Relaxed structures from a DFT study of the aqueous cleavage of the Si-Br bond of SiH(SiH3)2-Br (a cluster model of silicon after a halogen's etch) by HF; 3 further explicit waters

They can include metastable forms and fragments. Learned potentials proposed many of the starting structures.

The reactants' complex (1 Br, 1 F, 14 H, 3 O and 3 Si atoms, singlet), relaxed in B3LYP-D4 in a continuum of water:
22
pbc="F F F"
Si -1.672 -2.224 1.009
Si 0.046 -1.729 -0.51
Si -0.606 -0.952 -2.624
Br 0.982 -3.8 -1.071
F 0.258 1.343 2.74
O 1.329 2.138 -0.817
O -0.777 0.712 0.27
O 2.176 2.389 1.712
H -1.32 -1.716 2.36
H -1.891 -3.691 1.089
H -2.934 -1.579 0.562
H 1.213 -1.042 0.08
H -1.414 0.291 -2.549
H 0.603 -0.7 -3.452
H -1.415 -2.016 -3.275
H 1.08 1.81 2.342
H 0.523 1.635 -0.549
H 1.861 1.509 -1.329
H -1.686 1.017 0.123
H -0.571 0.915 1.208
H 1.959 2.36 0.736
H 2.256 3.328 1.943

The products' complex (1 Br, 1 F, 14 H, 3 O and 3 Si atoms, singlet), relaxed in B3LYP-D4 in a continuum of water:
22
pbc="F F F"
Si 1.647 2.035 1.506
Si 1.533 0.473 -0.246
Si 2.352 -1.678 0.232
Br -0.574 -0.658 1.899
F 2.581 1.072 -1.401
O -1.637 -2.143 -0.833
O -2.347 1.485 0.126
O -2.613 -0.057 -1.843
H 2.106 1.401 2.767
H 0.349 2.717 1.741
H 2.644 3.085 1.144
H 0.243 0.469 -0.969
H 3.596 -1.906 -0.561
H 2.706 -1.82 1.667
H 1.385 -2.74 -0.144
H -2.187 -0.952 -1.491
H -0.87 -2.496 -1.314
H -1.273 -1.809 0.023
H -3.19 1.697 0.558
H -2.531 0.632 -1.053
H -1.851 0.926 0.772
H -2.065 0.267 -2.58
